Relaxed structures: amorphous Ni44B29Co27

A learned potential made each cell by melting and quenching, and DFT then relaxed it at 0 K.

A cell of the glass, with its volume free (29 B, 27 Co and 44 Ni atoms), relaxed in r2SCAN:
100
Lattice="9.7519 0 0 0 9.7519 0 0 0 9.7519" pbc="T T T"
Ni 2.113 5.427 0.128
B 2.038 3.49 0.177
Co 2.827 7.847 0.161
Ni 5.076 1.145 0.252
B 5.884 3.11 0.407
B 3.423 9.713 0.502
B 7.172 1.809 0.787
Ni 1.346 0.028 0.878
Ni 7.708 3.835 0.924
Ni 9.403 5.91 0.877
B 6.643 8.168 1.125
Ni 8.667 8.322 1.237
B 5.309 6.933 1.289
Co 5.432 4.825 1.435
Ni 8.991 0.9 1.484
B 1.445 6.793 1.483
Ni 1.032 2.509 1.599
Co 3.38 3.536 1.72
Ni 7.303 6.282 1.834
Co 4.558 8.784 2.006
Ni 6.735 0.197 2.056
Ni 3.419 6.241 2.141
Ni 3.37 1.193 2.153
Co 5.804 2.509 2.308
Ni 1.294 4.846 2.28
Ni 2.113 8.377 2.586
B 7.379 8.074 2.835
Co 8.198 2.47 2.913
Ni 0.165 6.953 3.1
B 5.092 0.793 3.211
B 4.646 4.347 3.191
Co 8.829 4.715 3.175
B 2.182 2.32 3.29
Co 5.48 6.625 3.349
Ni 1.07 0.731 3.43
B 3.778 7.808 3.556
Ni 8.865 9.16 3.612
Co 6.591 4.386 3.653
Ni 2.827 4.022 3.931
Co 5.847 8.817 4.004
Co 0.489 3.081 4.187
B 0.99 5.17 4.203
Ni 3.416 0.02 4.276
Co 7.724 6.58 4.288
B 1.034 8.532 4.297
Co 6.905 1.101 4.355
B 9.058 1.345 4.377
Co 2.241 6.742 4.394
Ni 4.769 2.522 4.54
Ni 4.493 5.311 5.018
Co 8.008 2.957 5.32
B 7.378 4.871 5.412
B 6.236 7.293 5.402
Ni 2.39 2.122 5.487
Ni 4.369 7.723 5.452
Ni 7.653 8.662 5.543
Co 9.328 5.044 5.626
Ni 0.002 7.41 5.625
Ni 0.141 0.182 5.784
B 3.631 3.692 5.928
Co 1.974 4.801 5.926
Ni 5.208 0.344 6.005
B 6.173 2.102 6.015
B 3.219 0.465 6.224
B 3.057 6.44 6.184
Ni 2.165 8.469 6.172
Ni 5.955 3.965 6.423
Co 0.211 2.471 6.759
Ni 7.177 6.216 6.81
Ni 7.533 0.905 6.858
Ni 4.281 2.259 7.138
B 0.573 4.517 7.333
Co 6.183 8.38 7.333
Ni 4.069 5.076 7.389
B 0.735 7.838 7.436
B 2.374 1.492 7.464
Co 8.172 3.91 7.565
B 9.242 0.764 7.746
Ni 1.841 6.268 7.75
Co 3.862 7.482 7.758
Ni 8.719 8.591 7.751
Ni 2.201 3.445 7.883
Ni 9.281 6.129 7.949
B 5.718 0.48 8.084
B 5.616 6.626 8.127
Ni 1.22 9.735 8.113
Co 3.751 9.734 8.113
Ni 6.412 2.385 8.394
Co 6.25 4.813 8.769
Ni 8.758 1.994 9.146
Co 7.366 7.095 9.196
Ni 4.192 3.567 9.295
Ni 0.215 4.023 9.254
B 8.16 5.181 9.295
Ni 7.272 0.043 9.375
Ni 2.597 1.672 9.471
Co 0.62 7.731 9.46
Co 5.205 8.392 9.513
B 9.4 9.671 9.481
Co 4.308 6.034 9.575

A cell of the glass, with its volume free (29 B, 27 Co and 44 Ni atoms), relaxed in r2SCAN:
100
Lattice="9.7569 0 0 0 9.7569 0 0 0 9.7569" pbc="T T T"
Ni 8.644 7.14 0
B 4.532 2.318 0.089
Ni 6.247 3.365 0.264
B 5.49 5.338 0.27
Ni 0.966 0.973 0.614
Ni 7.026 8.792 0.607
B 9.496 5.279 0.707
Co 3.873 4.218 0.834
Ni 3.522 0.687 0.85
Co 7.44 5.391 0.937
Ni 5.919 1.042 1.01
Ni 3.07 7.96 1.018
Co 1.836 5.816 1.062
Co 9.018 3.357 1.299
B 4.941 8.942 1.351
Co 1.789 3.28 1.454
Ni 5.471 6.981 1.517
B 1.121 7.714 1.633
Ni 9.243 8.993 1.645
B 2.303 1.455 2.147
Co 5.613 4.621 2.257
Co 9.295 6.537 2.269
Co 4.32 2.476 2.411
Co 6.908 2.65 2.459
B 7.241 6.857 2.487
B 4.772 0.496 2.587
Ni 1.671 9.334 2.657
Co 0.734 4.628 2.946
Co 6.397 8.893 2.881
Ni 8.122 0.83 3.225
Co 0.689 1.843 3.244
Co 3.34 4.738 3.194
Co 7.927 4.717 3.227
Ni 4.066 8.442 3.192
B 8.768 2.853 3.277
B 2.446 2.847 3.359
Ni 1.759 6.963 3.354
B 0.047 9.708 3.674
Ni 8.439 8.253 3.829
Ni 3.226 0.879 3.957
Ni 5.747 6.122 3.976
B 7.629 6.568 4.243
Ni 5.603 1.109 4.349
Co 5.741 3.607 4.308
B 3.88 2.817 4.4
B 2.402 8.634 4.412
Ni 9.563 6.257 4.777
Ni 9.712 3.599 4.934
Ni 3.587 6.842 4.876
Ni 7.646 2.472 4.998
Ni 1.878 5.108 5.097
Ni 5.64 8.18 5.136
Ni 2.086 2.581 5.35
Co 0.572 8.513 5.327
B 3.913 8.986 5.256
Co 9.705 1.123 5.427
Ni 7.527 -0.001 5.548
Co 7.565 4.997 5.498
Co 4.21 4.61 5.59
Ni 2.373 0.129 6.118
Ni 7.616 7.385 6.116
B 1.278 6.753 6.163
B 6.318 1.515 6.259
Ni 4.376 2.336 6.333
B 8.58 3.528 6.62
B 3.072 5.93 6.582
Co 5.602 5.982 6.723
Ni 5.007 0.085 6.771
Co 6.46 3.571 6.915
Ni 0.211 5 6.882
Ni 3.794 7.764 7.091
Co 8.119 1.621 7.235
B 2.567 1.914 7.211
Ni 2.479 4.086 7.221
B 5.884 8.02 7.216
Ni 0.59 2.543 7.398
Co 9.497 7.542 7.45
B 1.636 8.364 7.356
Co 0.106 0.095 7.666
Ni 7.929 5.672 7.737
Ni 7.345 9.169 7.982
Co 1.857 6.41 8.068
B 4.069 1.299 8.269
Ni 4.592 3.99 8.31
Co 6.006 1.642 8.373
Ni 2.491 0.146 8.477
B 6.4 4.853 8.575
Ni 8.249 3.495 8.692
B 9.729 5.932 8.715
B 2.898 7.994 8.833
Ni 6.308 6.926 8.897
Ni 2.608 2.522 9.099
B 2.682 4.737 9.117
Ni 4.837 8.929 9.069
Co 0.802 4.249 9.18
Ni 3.961 6.296 9.198
B 0.107 2.415 9.407
B 8.859 9.108 9.368
Ni 0.98 8.296 9.502
Ni 8.214 1.204 9.736

A cell of the glass, with its volume free (29 B, 27 Co and 44 Ni atoms), relaxed in r2SCAN:
100
Lattice="9.7293 0 0 0 9.7293 0 0 0 9.7293" pbc="T T T"
B 2.824 6.96 0.039
B 9.332 8.15 0.016
B 9.581 0.172 0.343
Co 7.663 9.121 0.617
B 3.529 0.062 0.734
B 6.609 1.041 0.72
Co 8.516 1.852 0.728
Ni 4.761 1.706 0.82
Co 6.295 5.189 0.774
Ni 0.918 6.635 0.8
Co 8.235 6.74 0.912
Ni 0.987 4.194 1.095
B 6.424 7.342 1.199
Ni 5.274 8.961 1.201
Ni 1.599 0.474 1.285
Ni 4.356 4.062 1.562
Ni 2.886 8.119 1.577
Ni 2.633 2.413 1.662
Ni 2.844 5.735 1.86
Co 6.735 2.978 1.959
B 9.464 0.769 2.137
Co 9.703 8.559 2.051
Ni 8.531 4.746 2.296
B 7.038 6.137 2.476
Ni 5.028 6.822 2.494
Ni 6.46 0.664 2.719
B 0.887 5.304 2.71
B 1.506 7.244 2.743
Co 3.643 0.443 2.791
Co 7.35 8.046 2.929
Ni 8.903 2.425 3.059
Co 4.718 2.453 3.238
Co 5.87 4.666 3.305
B 5.3 8.757 3.275
Ni 1.88 3.644 3.395
Ni 9.432 6.696 3.438
Ni 1.247 1.182 3.509
B 7.704 3.867 3.892
Co 8.634 0.196 3.951
Ni 3.473 7.979 3.964
Co 2.093 6.005 4.223
B 4.245 6.079 4.225
Ni 9.618 4.3 4.425
Ni 1.101 8.377 4.425
Co 6.727 2.261 4.517
Co 3.854 4.201 4.508
Ni 7.556 5.868 4.463
B 6.729 9.229 4.461
B 2.706 0.025 4.587
Co 4.893 0.271 4.874
Co 5.721 7.352 4.899
Ni 3.004 2.004 4.971
B 1.113 2.724 5.112
B 4.894 2.458 5.404
Ni 8.26 8.038 5.354
Ni 9.027 1.998 5.598
Co 5.659 5 5.723
Ni 1.251 0.616 5.845
B 1.688 6.968 5.892
Co 7.742 4.053 6.014
Co 1.874 4.488 5.983
Ni 9.642 5.97 6.138
B 9.089 9.701 6.071
Ni 7.141 0.381 6.189
Ni 3.665 6.211 6.243
Co 2.981 8.576 6.334
B 0.046 3.767 6.436
Co 3.989 0.984 6.942
Ni 6.175 2.383 6.917
Ni 7.332 6.507 6.901
Ni 0.53 8.283 6.901
Ni 5.357 8.44 6.909
Ni 4.035 3.538 6.982
Ni 1.66 2.454 7.243
B 5.359 6.436 7.287
B 1.973 0.052 7.612
B 8.541 4.912 7.672
B 2.698 4.81 7.762
Co 8.602 2.745 7.918
Co 1.982 6.658 7.945
Ni 7.987 8.721 7.93
Ni 9.703 0.662 8.007
Co 6.304 4.66 8.007
Co 0.753 4.459 8.276
Ni 9.306 6.666 8.441
B 4.673 2.217 8.491
Ni 5.784 0.385 8.623
B 7.731 0.878 8.807
Ni 3.804 8.439 8.841
Co 4.161 5.714 8.861
B 7.546 5.892 8.94
Co 2.907 1.127 8.997
Ni 6.169 7.355 8.962
Ni 3.061 3.488 9.24
Ni 1.41 8.714 9.219
Ni 6.587 2.668 9.263
B 5.015 3.898 9.397
Ni 0.872 2.278 9.547
B 2.193 5.297 9.557
Ni 8.476 4.293 9.698

A cell of the glass, with its volume free (29 B, 27 Co and 44 Ni atoms), relaxed in r2SCAN:
100
Lattice="9.725 0 0 0 9.725 0 0 0 9.725" pbc="T T T"
Ni 0.821 6.926 0.049
B 7.149 5.536 0.102
Ni 1.285 2.122 0.219
B 3.17 3.042 0.189
B 9.349 3.327 0.2
Co 1.33 4.475 0.195
B 0.065 0.53 0.417
Ni 5.586 6.91 0.427
Co 8.09 7.287 0.389
Co 6.735 1.799 0.508
Ni 4.321 9.254 0.565
B 2.541 6.107 0.808
B 0.289 8.55 1.015
B 2.809 0.993 1.085
Co 8.813 5.045 1.096
Ni 6.346 4.098 1.245
Co 4.51 2.021 1.364
Co 8.203 9.429 1.474
B 6.629 8.155 1.635
Ni 8.826 1.931 1.719
Ni 2.958 3.959 1.914
Ni 2.237 7.89 1.922
Ni 1.088 0.466 2.078
Ni 5.935 0.174 2.311
Ni 0.514 3.535 2.307
Ni 1.242 5.734 2.257
Ni 7.031 6.27 2.326
Co 4.608 5.523 2.381
B 8.065 3.867 2.542
Co 9.331 7.517 2.587
Ni 4.816 7.811 2.646
B 4.999 3.419 2.651
Ni 3.441 0.151 2.789
Ni 6.759 2.271 2.867
Ni 2.339 2.169 3.37
B 0.387 1.745 3.471
B 2.711 5.493 3.508
Ni 7.191 8.28 3.742
Ni 6.492 4.408 3.759
Ni 8.897 5.348 3.77
B 3.017 8.224 3.802
Ni 8.547 0.607 4.019
B 5.714 6.426 3.951
Co 4.663 1.783 4.057
B 6.477 0.748 4.181
Co 3.986 4.08 4.193
Ni 8.781 3.027 4.256
Co 1.291 9.386 4.276
Ni 1.369 4.235 4.364
Ni 1.343 6.921 4.37
B 9.228 8.481 4.364
Co 3.866 6.57 4.617
Co 4.877 9.157 4.647
B 7.19 5.93 4.842
B 2.742 2.868 5.294
Ni 0.969 1.861 5.412
Ni 6.673 2.528 5.375
Co 8.606 7.045 5.505
Co 5.499 5.045 5.828
Ni 6.008 7.339 5.799
Ni 3.016 8.406 5.834
B 5.3 1.01 5.928
Ni 6.973 9.61 5.912
Ni 3.214 1.041 6.081
Co 2.962 4.797 6.119
B 2.295 6.618 6.203
B 1.542 9.677 6.234
B 1.302 3.661 6.3
Ni 7.907 4.538 6.269
Ni 9.371 9.205 6.289
Ni 4.539 2.895 6.409
Co 0.523 5.607 6.367
Ni 8.618 1.897 6.587
B 6.272 3.673 7.194
Co 4.132 6.681 7.199
B 9.316 7.295 7.36
Co 1.456 7.895 7.523
Co 4.793 9.297 7.521
B 7.942 0.218 7.62
Ni 6.412 1.563 7.649
B 4.352 4.607 7.596
Ni 7.444 7.854 7.573
B 2.725 9.474 7.677
Ni 1.062 1.076 7.757
Ni 0.138 3.5 7.868
Co 2.599 3.296 7.986
Ni 6.132 5.608 8.146
Ni 2.085 5.681 8.137
B 5.551 7.635 8.308
Co 8.901 5.651 8.429
Co 3.397 1.281 8.818
Co 7.557 3.688 8.813
Ni 9.233 8.908 8.79
Ni 5.077 3.114 8.879
Co 8.654 1.581 8.969
B 5.263 0.971 9.182
Co 3.312 7.46 9.23
Co 6.644 9.206 9.36
Ni 3.935 5.044 9.607
Ni 1.859 9.339 9.617
